Relaxed surfaces of CdBe2Se3 (Fdd2)

Miller indices refer to the conventional cell with roughly a = 7.9 Å, b = 23.5 Å, c = 10.8 Å. A slab's termination, or an adsorbate's site, needn't be the most stable one. Unless it was free, the lattice is the bulk crystal's, which may come from another functional.

A (100) slab (24 Be, 12 Cd and 36 Se atoms), relaxed in r2SCAN+rVV10:
72
Lattice="10.7347 0 0 -5.3674 11.6572 0 0 0 24.562" pbc="T T F"
Se 6.909 4.056 6.88
Se 1.725 7.673 7.123
Se 1.044 0.417 7.404
Se 6.598 7.486 7.38
Se 1.288 11.246 7.453
Se 1.38 4.027 7.57
Cd 7.898 1.831 7.694
Cd -3.139 9.825 7.752
Be 2.29 2.092 7.93
Be 7.771 5.728 7.871
Be 2.535 9.535 7.882
Be 2.481 5.876 8.037
Se 4.151 1.792 8.983
Cd 0.07 7.671 9.141
Se 4.296 9.721 9.139
Cd 5.583 3.975 9.164
Be 5.493 7.773 9.288
Be 0.076 11.621 9.283
Be 0.053 0.064 9.373
Be 0.06 3.88 9.381
Se -1.459 5.565 9.447
Se -1.263 9.878 9.539
Se 4.029 6.063 9.556
Se 9.586 1.954 9.662
Se 1.429 4.066 11.135
Se 6.922 7.76 11.094
Se 6.593 0.318 11.249
Cd 2.825 1.86 11.278
Be -2.594 9.674 11.314
Cd 2.715 9.818 11.254
Se -4.085 11.388 11.286
Be 8.111 2.01 11.381
Be 2.747 5.823 11.404
Be -2.631 5.854 11.383
Se 1.388 7.579 11.437
Se 6.886 3.93 11.493
Se 9.439 1.751 13.125
Se -1.166 9.758 13.069
Be 5.42 0.025 13.179
Be 5.457 3.846 13.248
Be 0.06 7.839 13.181
Be -5.304 11.652 13.158
Cd 0.031 3.99 13.308
Se 3.967 5.559 13.276
Se -1.458 6.146 13.313
Cd 5.508 7.689 13.284
Se 4.113 9.895 13.427
Se 4.238 1.932 13.468
Se 1.534 7.783 14.9
Se 1.345 0.235 15.006
Se 6.788 4.05 15.023
Se 1.225 11.393 15.116
Be 2.737 5.893 15.19
Be 2.743 9.709 15.181
Be 2.809 1.944 15.274
Be -2.608 5.793 15.279
Cd 8.121 1.843 15.421
Se 1.612 3.893 15.423
Cd -2.468 9.804 15.398
Se 6.835 7.62 15.579
Be 10.532 0.047 16.525
Be 4.974 7.921 16.632
Be -0.149 3.706 16.68
Be -0.28 11.557 16.691
Cd 4.912 3.997 16.81
Cd -0.153 7.659 16.868
Se 4.063 9.856 16.992
Se -1.396 5.417 17.109
Se 3.914 1.657 17.182
Se 3.728 6.246 17.158
Se 9.776 1.845 17.439
Se -1.142 9.885 17.682

A (010) slab (8 Be, 4 Cd and 12 Se atoms), relaxed in r2SCAN+rVV10:
24
Lattice="6.6325 0 0 -2.0547 6.3062 0 0 0 24.1837" pbc="T T F"
Se -0.936 5.79 7.136
Se 3.119 2.258 7.281
Cd 5.404 3.321 7.693
Be 3.049 0.176 7.75
Se 2.503 5.401 8.886
Be -1.986 6.263 9.035
Be 2.333 3.091 9.172
Se 0.233 2.193 9.491
Se -1.056 5.317 10.852
Se 3.435 2.592 11.111
Cd 1.363 6.286 11.09
Be -0.977 3.123 11.165
Be 2.339 3.123 13.019
Se 0.119 2.592 13.073
Cd -1.954 6.286 13.094
Se 2.261 5.317 13.331
Se 3.549 2.193 14.693
Be -0.983 3.091 15.012
Be 1.33 6.263 15.148
Se -0.814 5.401 15.298
Be 6.366 0.176 16.434
Cd 2.088 3.321 16.491
Se -0.198 2.258 16.903
Se 2.38 5.79 17.047

A (010) slab (16 Be, 8 Cd and 24 Se atoms), relaxed in r2SCAN+rVV10 with the first 26 atoms held:
48
Lattice="6.6325 0 0 -2.0547 6.3062 0 0 0 35.8408" pbc="T T F"
Be 5.588 3.179 11.165
Be 2.271 3.179 13.019
Se 0.059 2.637 13.095
Cd 0.028 0.036 13.188
Se 2.197 5.372 13.239
Se 3.481 2.257 14.689
Be 5.593 3.162 15.006
Be 1.264 6.304 15.006
Se -0.833 5.451 15.323
Cd 2.263 3.115 16.824
Se 2.44 5.706 16.773
Se -0.2 2.28 16.917
Be 6.603 0.009 16.994
Be 5.575 3.162 18.847
Se -1.227 5.433 18.923
Cd 1.236 6.268 19.017
Se 3.468 2.553 19.068
Se 0.194 2.297 20.517
Be 6.62 0.009 20.835
Be 2.291 3.151 20.835
Se 2.454 5.41 21.152
Se 3.225 2.218 22.602
Cd -0.999 3.189 22.652
Se -0.968 5.79 22.746
Be 3.299 0.026 22.822
Be 6.615 0.026 24.676
Se -1.013 5.843 7.154
Se 3.049 2.311 7.275
Be 2.98 0.227 7.736
Cd 5.333 3.371 7.707
Se 2.437 5.447 8.858
Be 6.63 0.004 9.058
Be 2.267 3.146 9.168
Se 0.167 2.248 9.502
Se -1.151 5.377 10.893
Cd 3.318 0.041 11.023
Se 3.368 2.643 11.106
Se 2.341 5.796 24.735
Cd 2.291 3.194 24.818
Se -0.124 2.224 24.948
Se -0.86 5.401 26.339
Be 1.239 6.299 26.673
Be 5.603 3.157 26.783
Se 3.464 2.294 26.983
Cd 6.36 0.218 28.134
Be 1.953 3.381 28.104
Se 2.022 5.464 28.566
Se 0.015 2.689 28.687

A (100) slab (40 Be, 20 Cd and 60 Se atoms), relaxed in r2SCAN+rVV10 with the first 48 atoms held:
120
Lattice="10.7347 0 0 -5.3674 11.6572 0 0 0 32.3546" pbc="T T F"
Se 9.428 1.767 13.048
Se -1.182 9.746 13.034
Se 3.876 5.511 13.23
Cd 5.366 7.646 13.209
Be 0.029 7.816 13.244
Be 5.382 0 13.255
Be 10.732 0 13.255
Be 5.397 3.841 13.266
Cd -0.002 4.011 13.301
Se -1.491 6.146 13.28
Se 4.185 1.911 13.476
Se 4.061 9.89 13.462
Se 6.745 4.062 14.997
Se 1.501 7.74 14.983
Se 1.192 0.317 15.178
Cd 8.049 1.818 15.249
Be 2.713 1.988 15.214
Be 2.699 5.829 15.203
Be 8.048 5.829 15.203
Be 2.713 9.67 15.193
Cd -2.685 9.839 15.157
Se 1.192 11.34 15.228
Se 1.501 3.917 15.424
Se 6.745 7.595 15.41
Se 4.061 1.767 16.945
Se 4.185 9.746 16.931
Se -1.491 5.511 17.126
Cd -0.002 7.646 17.106
Be 5.397 7.816 17.141
Be 0.015 0 17.151
Be 5.364 0 17.151
Be 0.029 3.841 17.162
Cd 5.366 4.011 17.197
Se 3.876 6.146 17.177
Se 9.552 1.911 17.372
Se -1.306 9.89 17.358
Se 1.377 4.062 18.893
Se 6.869 7.74 18.879
Se 6.56 0.317 19.074
Cd 2.682 1.818 19.145
Be 8.08 1.988 19.11
Be -2.669 5.829 19.1
Be 2.681 5.829 19.1
Be -2.654 9.67 19.089
Cd 2.682 9.839 19.054
Se -4.175 11.34 19.125
Se 6.869 3.917 19.32
Se 1.377 7.595 19.306
Se 6.846 4.05 6.869
Se 1.66 7.676 7.138
Se 0.994 0.405 7.432
Se 6.532 7.48 7.356
Se 1.331 4.015 7.545
Se 1.234 11.239 7.471
Cd 7.842 1.826 7.675
Cd -3.189 9.809 7.735
Be 7.715 5.727 7.85
Be 2.244 2.084 7.931
Be 2.484 9.531 7.898
Be 2.424 5.867 8.018
Se 4.104 1.786 8.988
Cd 5.529 3.974 9.163
Cd 0.027 7.666 9.178
Se 4.246 9.716 9.16
Be 5.443 7.766 9.275
Be 0.026 11.616 9.304
Be 0.008 0.055 9.408
Be 0.003 3.869 9.353
Se -1.513 5.558 9.425
Se 3.971 6.06 9.537
Se -1.321 9.875 9.525
Se 9.527 1.945 9.637
Se 1.369 4.05 11.101
Se 6.867 7.753 11.073
Se 6.536 0.314 11.284
Cd 2.775 1.848 11.279
Be 8.053 2.008 11.35
Be -2.642 9.669 11.3
Cd 2.666 9.828 11.274
Be -2.689 5.845 11.358
Be 2.672 5.807 11.369
Se -4.137 11.377 11.352
Se 6.829 3.924 11.491
Se 1.347 7.581 11.475
Se 9.398 1.753 20.88
Se -1.222 9.753 20.864
Be 5.362 0.017 20.996
Se 3.914 5.548 21.003
Be 0.002 7.836 21.005
Be 5.356 11.636 20.985
Be 5.409 3.84 21.055
Cd -0.018 4 21.081
Se -1.515 6.142 21.07
Cd 5.458 7.676 21.076
Se 4.183 1.924 21.282
Se 4.052 9.878 21.253
Se 1.476 7.774 22.717
Se 1.287 0.231 22.817
Se 6.73 4.046 22.829
Be 2.692 5.884 22.946
Se 1.171 11.387 22.929
Be 2.686 9.698 23.001
Be 2.759 1.938 23.08
Be -2.658 5.787 23.051
Cd 8.078 1.838 23.177
Se 1.562 3.887 23.194
Cd -2.522 9.803 23.191
Se 6.787 7.615 23.367
Be 10.475 0.039 24.336
Be 4.928 7.913 24.424
Be -0.199 3.703 24.457
Be -0.336 11.555 24.505
Cd 4.862 3.98 24.62
Cd -0.209 7.654 24.68
Se 4.015 9.843 24.81
Se -1.45 5.41 24.883
Se 3.678 6.233 24.922
Se 3.848 1.651 24.998
Se 9.711 1.847 25.217
Se -1.205 9.879 25.485

A (132) slab (72 Be, 36 Cd and 108 Se atoms), relaxed in r2SCAN+rVV10 with the first 72 atoms held:
216
Lattice="16.3189 0 0 5.5363 15.5521 0 0 0 30.2639" pbc="T T F"
Se 12.788 5.799 12.985
Se 9.125 7.064 12.953
Se 14.407 10.898 12.978
Se 10.537 0.351 13.13
Cd 13.037 1.077 13.109
Be 11.351 7.56 13.144
Se 7.349 2 13.152
Be 9.518 2.397 13.194
Se 3.766 2.807 13.171
Be 5.892 3.654 13.154
Se 16.013 4.197 13.155
Cd 2.204 4.888 13.154
Be 14.994 6.281 13.181
Be 7.796 8.901 13.188
Se 18.358 9.318 13.202
Be 4.139 10.169 13.181
Be 13.265 12.771 13.198
Be 9.591 14.061 13.194
Se 19.97 14.44 13.181
Cd 6.052 15.457 13.233
Cd 16.929 11.493 13.278
Se 11.063 12.33 13.443
Se 7.521 13.318 13.356
Se 5.611 8.399 13.468
Se 8.327 10.316 14.906
Se 4.664 11.58 14.875
Se 9.946 15.414 14.899
Cd 8.576 5.594 15.03
Be 3.268 1.735 15.12
Be 15.912 3.025 15.115
Se 9.972 3.404 15.103
Se 6.076 4.868 15.051
Se 2.888 6.517 15.073
Be 5.057 6.914 15.115
Se 15.624 7.323 15.092
Be 17.75 8.171 15.075
Se 11.552 8.714 15.076
Cd 14.062 9.405 15.075
Be 10.533 10.797 15.102
Be 6.89 12.077 15.065
Be 19.654 13.417 15.109
Se 13.897 13.835 15.123
Be 15.997 14.685 15.102
Cd 6.931 0.457 15.199
Cd 12.373 4.422 15.154
Se 13.842 2.283 15.277
Se 1.066 1.294 15.365
Se 17.469 12.916 15.389
Se 10.985 0.545 16.796
Se 16.268 4.379 16.82
Se 20.185 14.832 16.827
Be 13.211 1.041 16.986
Be 9.657 2.381 17.03
Se 3.899 2.799 17.044
Be 5.999 3.65 17.024
Be 15.125 6.252 17.041
Be 11.451 7.542 17.036
Se 5.511 7.921 17.024
Se 17.934 9.384 16.972
Cd 4.115 10.11 16.951
Se 14.746 11.033 16.994
Be 16.915 11.43 17.036
Se 11.163 11.84 17.013
Be 13.289 12.687 16.996
Se 7.091 13.23 16.997
Cd 9.601 13.921 16.996
Be 6.072 15.314 17.024
Cd 2.47 4.973 17.12
Cd 7.912 8.938 17.075
Se 9.381 6.799 17.198
Se 7.472 1.88 17.311
Se 12.924 5.811 17.286
Se 17.007 13.059 6.904
Se 9.864 3.971 7.068
Se 11.782 9.242 7.118
Se 0.659 0.715 7.167
Se 15.344 7.996 7.165
Se 18.492 6.163 7.341
Se 10.184 15.081 7.337
Se 12.99 2.156 7.358
Se 6.338 4.717 7.379
Se 4.738 11.303 7.447
Se 8.269 10.21 7.61
Se 13.664 14.041 7.627
Cd 15.459 2.678 7.749
Cd 4.661 6.616 7.745
Cd 19.431 13.278 7.718
Cd 3.034 1.459 7.809
Be 11.862 3.934 7.84
Be 13.822 9.413 7.831
Be 6.635 0.019 7.947
Be 8.358 5.295 7.867
Be 17.394 7.956 7.915
Be 10.371 10.664 7.956
Be 6.787 11.768 7.994
Be 15.765 14.451 7.956
Cd 16.736 11.549 9.041
Se 6.999 1.804 9.082
Cd 11.197 7.647 9.097
Se 7.315 13.574 9.098
Cd 9.499 2.519 9.239
Be 9.536 14.087 9.219
Be 5.928 15.43 9.2
Be 5.834 3.708 9.299
Be 2.161 5.056 9.293
Se 12.532 5.404 9.276
Cd 14.936 6.474 9.256
Se 5.499 8.509 9.277
Be 7.678 8.867 9.299
Se 18.231 9.404 9.336
Be 4.096 10.213 9.284
Se 10.929 12.312 9.253
Be 13.025 1.124 9.35
Se 8.725 6.833 9.355
Se 14.252 10.786 9.426
Be 13.144 12.764 9.382
Se 10.898 0.31 9.481
Se 16.397 4.321 9.502
Se 3.63 3.275 9.555
Se 20.07 14.931 9.611
Se 0.912 1.276 11.03
Se 13.573 2.559 11.048
Se 2.545 6.381 11.046
Be 15.801 3.056 11.226
Se 8.085 9.889 11.244
Se 4.229 11.384 11.226
Cd 6.732 12.116 11.2
Se 17.343 13.01 11.191
Se 9.693 15.246 11.204
Cd 6.671 0.382 11.25
Be 3.12 1.765 11.265
Be 12.246 4.405 11.257
Se 6.486 4.77 11.276
Be 8.608 5.618 11.299
Be 17.721 8.271 11.283
Be 14.078 9.523 11.311
Be 19.511 13.43 11.278
Se 13.749 13.843 11.292
Be 15.87 14.663 11.295
Cd 5.085 6.975 11.353
Se 12.001 8.755 11.39
Cd 10.494 10.867 11.383
Se 10.062 3.843 11.486
Se 15.524 7.777 11.493
Se 10.18 3.771 18.771
Se 6.523 5.047 18.765
Se 11.763 8.855 18.796
Be 6.92 0.405 18.937
Se 1.162 0.803 18.944
Be 3.312 1.657 18.901
Cd 15.924 2.916 18.932
Be 12.383 4.261 18.888
Be 8.755 5.547 18.875
Se 15.777 7.294 18.937
Be 17.869 8.158 18.919
Be 10.645 10.757 18.915
Be 6.982 12.072 18.947
Se 13.463 13.9 18.896
Cd 15.965 14.643 18.876
Se 13.41 2.173 18.971
Be 5.196 6.904 18.954
Cd 14.294 9.431 18.965
Se 17.335 12.417 18.963
Cd 19.734 13.459 18.98
Se 10.282 15.53 18.953
Se 4.904 11.323 19.117
Se 8.438 10.342 19.169
Se 3.01 6.38 19.261
Se 18.352 9.549 20.633
Se 13.053 5.346 20.74
Se 5.706 8.349 20.701
Se 7.35 13.394 20.694
Se 7.443 1.432 20.837
Se 3.559 2.943 20.771
Be 15.158 6.212 20.848
Se 8.975 6.781 20.755
Se 11.26 11.826 20.826
Se 16.608 4.527 20.921
Be 7.933 8.84 20.868
Be 4.228 10.128 20.868
Be 16.991 11.347 20.893
Be 13.367 12.647 20.884
Be 6.219 15.27 20.92
Be 13.271 1.027 21.029
Cd 6.09 3.661 20.996
Be 2.47 4.955 21.032
Cd 11.503 7.437 21.035
Se 11.185 0.277 21.106
Cd 9.824 2.499 21.077
Se 14.78 10.869 21.098
Cd 9.855 14.025 21.09
Se 20.271 14.834 21.169
Be 19.507 13.036 22.216
Be 15.956 14.175 22.235
Be 3.367 1.332 22.259
Be 12.388 4.011 22.302
Be 14.06 9.211 22.301
Be 10.628 10.317 22.271
Be 12.447 15.55 22.324
Be 8.793 5.349 22.383
Cd 17.722 7.749 22.388
Cd 6.824 11.531 22.412
Cd 16.008 2.572 22.5
Cd 5.249 6.558 22.506
Se 15.197 7.431 22.703
Se 17.422 12.633 22.66
Se 13.825 13.895 22.672
Se 1.382 0.675 22.807
Se 8.601 9.724 22.803
Se 4.31 11.26 22.794
Se 13.493 2.26 22.871
Se 4.896 0.02 23.121
Se 10.387 4.07 23.089
Se 2.87 5.766 23.057
Se 12.074 8.979 23.081
Se 6.928 4.773 23.24
